Relaxed crystal structures

Ag3AsSe3 (R3c), relaxed in PBE:
{"group": "R3c", "cell": {"a": 11.423, "c": 9.305}, "sites": [["Ag", "18b", 0.0306, 0.406, 0], ["As", "6a", 0, 0, 0.1195], ["Se", "18b", 0.2157, 0.4494, 0.6584]]}

SmAgPb (P63mc), relaxed in PBE:
{"group": "P6_3mc", "cell": {"a": 4.868, "c": 7.641}, "sites": [["Sm", "2a", 0, 0, 0], ["Ag", "2b", "1/3", "2/3", 0.3121], ["Pb", "2b", "1/3", "2/3", 0.7199]]}
